Relaxed structures: Y8CuSe7

In Y8CuSe7, one Se atom in 14 (site 2 of 2) was replaced by P, S or Te. All runs used one cell of 32 atoms, in which the atoms and the lattice relaxed.

Y8CuSe7 (I4/mmm), relaxed in r2SCAN:
{"group": "I4/mmm", "cell": {"a": 8.168, "c": 11.537}, "sites": [["Cu", "2a", 0, 0, 0], ["Se", "2b", 0, 0, 0.5], ["Se", "4c", 0, 0.5, 0], ["Se", "8f", 0.25, 0.25, 0.25], ["Y", "4d", 0, 0.5, 0.25], ["Y", "4e", 0, 0, 0.2375], ["Y", "8h", 0.2373, 0.2373, 0]]}

Y8CuSe7 (I4/mmm), relaxed in PBEsol:
{"group": "I4/mmm", "cell": {"a": 8.051, "c": 11.361}, "sites": [["Cu", "2a", 0, 0, 0], ["Se", "2b", 0, 0, 0.5], ["Se", "4c", 0, 0.5, 0], ["Se", "8f", 0.25, 0.25, 0.25], ["Y", "4d", 0, 0.5, 0.25], ["Y", "4e", 0, 0, 0.2429], ["Y", "8h", 0.2426, 0.2426, 0]]}

Y8CuSe7 (I4/mmm), relaxed in HISS:
{"group": "I4/mmm", "cell": {"a": 8.146, "c": 11.502}, "sites": [["Cu", "2a", 0, 0, 0], ["Se", "2b", 0, 0, 0.5], ["Se", "4c", 0, 0.5, 0], ["Se", "8f", 0.25, 0.25, 0.25], ["Y", "4d", 0, 0.5, 0.25], ["Y", "4e", 0, 0, 0.238], ["Y", "8h", 0.2381, 0.2381, 0]]}

Y8CuSe7 (I4/mmm), relaxed in HSE06:
{"group": "I4/mmm", "cell": {"a": 8.141, "c": 11.496}, "sites": [["Cu", "2a", 0, 0, 0], ["Se", "2b", 0, 0, 0.5], ["Se", "4c", 0, 0.5, 0], ["Se", "8f", 0.25, 0.25, 0.25], ["Y", "4d", 0, 0.5, 0.25], ["Y", "4e", 0, 0, 0.2398], ["Y", "8h", 0.2395, 0.2395, 0]]}

P substituting for Se (site 2 of 2) in Y8CuSe7 (I4/mmm), 1 in 14, relaxed in r2SCAN:
{"group": "C2/m", "cell": {"a": 11.535, "b": 11.536, "c": 11.53, "beta": 90.28}, "sites": [["Cu", "4i", 0.2499, 0, 0.2498], ["P", "2d", 0, 0.5, 0.5], ["Se", "2a", 0, 0, 0], ["Se", "2b", 0, 0.5, 0], ["Se", "2c", 0, 0, 0.5], ["Se", "4e", 0.25, 0.25, 0], ["Se", "4f", 0.25, 0.25, 0.5], ["Se", "4i", 0.2489, 0, 0.751], ["Se", "8j", 0.0008, 0.2493, 0.2497], ["Y", "4g", 0, 0.2514, 0], ["Y", "4h", 0, 0.2612, 0.5], ["Y", "4i", 0.0094, 0.5, 0.7423], ["Y", "4i", 0.0129, 0, 0.2514], ["Y", "4i", 0.2428, 0.5, 0.5094], ["Y", "4i", 0.2492, 0.5, 0.9874], ["Y", "8j", 0.2491, 0.2615, 0.7498]]}

P substituting for Se (site 2 of 2) in Y8CuSe7 (I4/mmm), 1 in 14, relaxed in PBEsol:
{"group": "C2/m", "cell": {"a": 11.375, "b": 11.374, "c": 11.352, "beta": 90.21}, "sites": [["Cu", "4i", 0.2498, 0.5, 0.7496], ["P", "2a", 0, 0, 0], ["Se", "2b", 0, 0.5, 0], ["Se", "2c", 0, 0, 0.5], ["Se", "2d", 0, 0.5, 0.5], ["Se", "4e", 0.25, 0.25, 0], ["Se", "4f", 0.25, 0.25, 0.5], ["Se", "4i", 0.2492, 0.5, 0.2506], ["Se", "8j", 0.0004, 0.2504, 0.7498], ["Y", "4g", 0, 0.24, 0], ["Y", "4h", 0, 0.2495, 0.5], ["Y", "4i", 0.0055, 0, 0.2428], ["Y", "4i", 0.0078, 0.5, 0.7509], ["Y", "4i", 0.2432, 0, 0.0059], ["Y", "4i", 0.2496, 0, 0.4922], ["Y", "8j", 0.2495, 0.2433, 0.2499]]}

P substituting for Se (site 2 of 2) in Y8CuSe7 (I4/mmm), 1 in 14, relaxed in HISS:
{"group": "C2/m", "cell": {"a": 11.495, "b": 11.499, "c": 11.494, "beta": 90.29}, "sites": [["Cu", "4i", 0.2498, 0.5, 0.7501], ["P", "2d", 0, 0.5, 0.5], ["Se", "2a", 0, 0, 0], ["Se", "2b", 0, 0.5, 0], ["Se", "2c", 0, 0, 0.5], ["Se", "4e", 0.25, 0.25, 0], ["Se", "4f", 0.25, 0.25, 0.5], ["Se", "4i", 0.2489, 0, 0.751], ["Se", "8j", 0.0007, 0.2493, 0.2497], ["Y", "4g", 0, 0.2515, 0], ["Y", "4h", 0, 0.2613, 0.5], ["Y", "4i", 0.0085, 0.5, 0.7421], ["Y", "4i", 0.0121, 0, 0.2514], ["Y", "4i", 0.2427, 0.5, 0.5083], ["Y", "4i", 0.2492, 0.5, 0.9883], ["Y", "8j", 0.2491, 0.2603, 0.7498]]}

P substituting for Se (site 2 of 2) in Y8CuSe7 (I4/mmm), 1 in 14, relaxed in HSE06:
{"group": "C2/m", "cell": {"a": 11.492, "b": 11.494, "c": 11.488, "beta": 90.28}, "sites": [["Cu", "4i", 0.2499, 0.5, 0.7502], ["P", "2d", 0, 0.5, 0.5], ["Se", "2a", 0, 0, 0], ["Se", "2b", 0, 0.5, 0], ["Se", "2c", 0, 0, 0.5], ["Se", "4e", 0.25, 0.25, 0], ["Se", "4f", 0.25, 0.25, 0.5], ["Se", "4i", 0.2489, 0, 0.7509], ["Se", "8j", 0.0006, 0.2493, 0.2497], ["Y", "4g", 0, 0.2513, 0], ["Y", "4h", 0, 0.2613, 0.5], ["Y", "4i", 0.0073, 0.5, 0.7421], ["Y", "4i", 0.0107, 0, 0.2514], ["Y", "4i", 0.2427, 0.5, 0.5072], ["Y", "4i", 0.2493, 0.5, 0.9898], ["Y", "8j", 0.2492, 0.2591, 0.7498]]}

S substituting for Se (site 2 of 2) in Y8CuSe7 (I4/mmm), 1 in 14, relaxed in r2SCAN:
{"group": "C2/m", "cell": {"a": 11.526, "b": 11.524, "c": 11.509, "beta": 90.27}, "sites": [["Cu", "4i", 0.249, 0, 0.2494], ["S", "2a", 0, 0, 0], ["Se", "2b", 0, 0.5, 0], ["Se", "2c", 0, 0, 0.5], ["Se", "2d", 0, 0.5, 0.5], ["Se", "4e", 0.25, 0.25, 0], ["Se", "4f", 0.25, 0.25, 0.5], ["Se", "4i", 0.2497, 0.5, 0.2499], ["Se", "8j", 0.0014, 0.2503, 0.7501], ["Y", "4g", 0, 0.241, 0], ["Y", "4h", 0, 0.2489, 0.5], ["Y", "4i", 0.0108, 0, 0.2442], ["Y", "4i", 0.0134, 0.5, 0.7512], ["Y", "4i", 0.2442, 0, 0.011], ["Y", "4i", 0.2492, 0, 0.4872], ["Y", "8j", 0.2484, 0.2378, 0.2495]]}

S substituting for Se (site 2 of 2) in Y8CuSe7 (I4/mmm), 1 in 14, relaxed in PBEsol:
{"group": "C2/m", "cell": {"a": 11.358, "b": 11.357, "c": 11.334, "beta": 90.23}, "sites": [["Cu", "4i", 0.249, 0, 0.2497], ["S", "2a", 0, 0, 0], ["Se", "2b", 0, 0.5, 0], ["Se", "2c", 0, 0, 0.5], ["Se", "2d", 0, 0.5, 0.5], ["Se", "4e", 0.25, 0.25, 0], ["Se", "4f", 0.25, 0.25, 0.5], ["Se", "4i", 0.2495, 0.5, 0.2501], ["Se", "8j", 0.0011, 0.2501, 0.7501], ["Y", "4g", 0, 0.241, 0], ["Y", "4h", 0, 0.2497, 0.5], ["Y", "4i", 0.0058, 0, 0.2437], ["Y", "4i", 0.0083, 0.5, 0.7509], ["Y", "4i", 0.2435, 0, 0.0063], ["Y", "4i", 0.2495, 0, 0.4925], ["Y", "8j", 0.2487, 0.2429, 0.2497]]}

S substituting for Se (site 2 of 2) in Y8CuSe7 (I4/mmm), 1 in 14, relaxed in HISS:
{"group": "C2/m", "cell": {"a": 11.491, "b": 11.488, "c": 11.473, "beta": 90.27}, "sites": [["Cu", "4i", 0.2488, 0, 0.2494], ["S", "2a", 0, 0, 0], ["Se", "2b", 0, 0.5, 0], ["Se", "2c", 0, 0, 0.5], ["Se", "2d", 0, 0.5, 0.5], ["Se", "4e", 0.25, 0.25, 0], ["Se", "4f", 0.25, 0.25, 0.5], ["Se", "4i", 0.2497, 0.5, 0.25], ["Se", "8j", 0.0014, 0.2504, 0.7501], ["Y", "4g", 0, 0.2406, 0], ["Y", "4h", 0, 0.2486, 0.5], ["Y", "4i", 0.01, 0, 0.244], ["Y", "4i", 0.0129, 0.5, 0.7513], ["Y", "4i", 0.244, 0, 0.0104], ["Y", "4i", 0.2492, 0, 0.4877], ["Y", "8j", 0.2484, 0.2385, 0.2494]]}

S substituting for Se (site 2 of 2) in Y8CuSe7 (I4/mmm), 1 in 14, relaxed in HSE06:
{"group": "C2/m", "cell": {"a": 11.483, "b": 11.48, "c": 11.467, "beta": 90.28}, "sites": [["Cu", "4i", 0.2488, 0, 0.2494], ["S", "2a", 0, 0, 0], ["Se", "2b", 0, 0.5, 0], ["Se", "2c", 0, 0, 0.5], ["Se", "2d", 0, 0.5, 0.5], ["Se", "4e", 0.25, 0.25, 0], ["Se", "4f", 0.25, 0.25, 0.5], ["Se", "4i", 0.2495, 0.5, 0.2501], ["Se", "8j", 0.0014, 0.2504, 0.7501], ["Y", "4g", 0, 0.2401, 0], ["Y", "4h", 0, 0.2489, 0.5], ["Y", "4i", 0.0084, 0, 0.2436], ["Y", "4i", 0.0116, 0.5, 0.7513], ["Y", "4i", 0.2434, 0, 0.0087], ["Y", "4i", 0.2493, 0, 0.4894], ["Y", "8j", 0.2483, 0.2399, 0.2494]]}

Te substituting for Se (site 2 of 2) in Y8CuSe7 (I4/mmm), 1 in 14, relaxed in r2SCAN:
{"group": "C2/m", "cell": {"a": 11.61, "b": 11.613, "c": 11.594, "beta": 90.3}, "sites": [["Cu", "4i", 0.2484, 0.5, 0.7511], ["Se", "2a", 0, 0, 0], ["Se", "2b", 0, 0.5, 0], ["Se", "2d", 0, 0.5, 0.5], ["Se", "4e", 0.25, 0.25, 0], ["Se", "4f", 0.25, 0.25, 0.5], ["Se", "4i", 0.2498, 0.5, 0.2487], ["Se", "8j", 0.0018, 0.25, 0.2497], ["Te", "2c", 0, 0, 0.5], ["Y", "4g", 0, 0.2511, 0], ["Y", "4h", 0, 0.2597, 0.5], ["Y", "4i", 0.0112, 0.5, 0.751], ["Y", "4i", 0.0147, 0, 0.2424], ["Y", "4i", 0.242, 0.5, 0.5134], ["Y", "4i", 0.2488, 0.5, 0.9879], ["Y", "8j", 0.2481, 0.2632, 0.7507]]}

Te substituting for Se (site 2 of 2) in Y8CuSe7 (I4/mmm), 1 in 14, relaxed in PBEsol:
{"group": "C2/m", "cell": {"a": 11.44, "b": 11.443, "c": 11.418, "beta": 90.21}, "sites": [["Cu", "4i", 0.2488, 0.5, 0.7506], ["Se", "2a", 0, 0, 0], ["Se", "2b", 0, 0.5, 0], ["Se", "2d", 0, 0.5, 0.5], ["Se", "4e", 0.25, 0.25, 0], ["Se", "4f", 0.25, 0.25, 0.5], ["Se", "4i", 0.2499, 0, 0.751], ["Se", "8j", 0.0013, 0.25, 0.2499], ["Te", "2c", 0, 0, 0.5], ["Y", "4g", 0, 0.2503, 0], ["Y", "4h", 0, 0.2599, 0.5], ["Y", "4i", 0.0063, 0.5, 0.7507], ["Y", "4i", 0.0087, 0, 0.242], ["Y", "4i", 0.2416, 0.5, 0.5075], ["Y", "4i", 0.2492, 0.5, 0.9929], ["Y", "8j", 0.2486, 0.2579, 0.7506]]}

Te substituting for Se (site 2 of 2) in Y8CuSe7 (I4/mmm), 1 in 14, relaxed in HISS:
{"group": "C2/m", "cell": {"a": 11.576, "b": 11.581, "c": 11.558, "beta": 90.24}, "sites": [["Cu", "4i", 0.2484, 0.5, 0.7508], ["Se", "2a", 0, 0, 0], ["Se", "2b", 0, 0.5, 0], ["Se", "2d", 0, 0.5, 0.5], ["Se", "4e", 0.25, 0.25, 0], ["Se", "4f", 0.25, 0.25, 0.5], ["Se", "4i", 0.2498, 0.5, 0.2486], ["Se", "8j", 0.0018, 0.2499, 0.2497], ["Te", "2c", 0, 0, 0.5], ["Y", "4g", 0, 0.2514, 0], ["Y", "4h", 0, 0.26, 0.5], ["Y", "4i", 0.0105, 0.5, 0.7509], ["Y", "4i", 0.0138, 0, 0.2424], ["Y", "4i", 0.2418, 0.5, 0.5123], ["Y", "4i", 0.2488, 0.5, 0.9882], ["Y", "8j", 0.2481, 0.2624, 0.7507]]}

Te substituting for Se (site 2 of 2) in Y8CuSe7 (I4/mmm), 1 in 14, relaxed in HSE06:
{"group": "C2/m", "cell": {"a": 11.567, "b": 11.572, "c": 11.553, "beta": 90.25}, "sites": [["Cu", "4i", 0.2485, 0.5, 0.7507], ["Se", "2a", 0, 0, 0], ["Se", "2b", 0, 0.5, 0], ["Se", "2d", 0, 0.5, 0.5], ["Se", "4e", 0.25, 0.25, 0], ["Se", "4f", 0.25, 0.25, 0.5], ["Se", "4i", 0.25, 0.5, 0.2486], ["Se", "8j", 0.0017, 0.2499, 0.2498], ["Te", "2c", 0, 0, 0.5], ["Y", "4g", 0, 0.251, 0], ["Y", "4h", 0, 0.2603, 0.5], ["Y", "4i", 0.0089, 0.5, 0.7508], ["Y", "4i", 0.0122, 0, 0.2422], ["Y", "4i", 0.2415, 0.5, 0.5104], ["Y", "4i", 0.2489, 0.5, 0.9899], ["Y", "8j", 0.2481, 0.261, 0.7508]]}
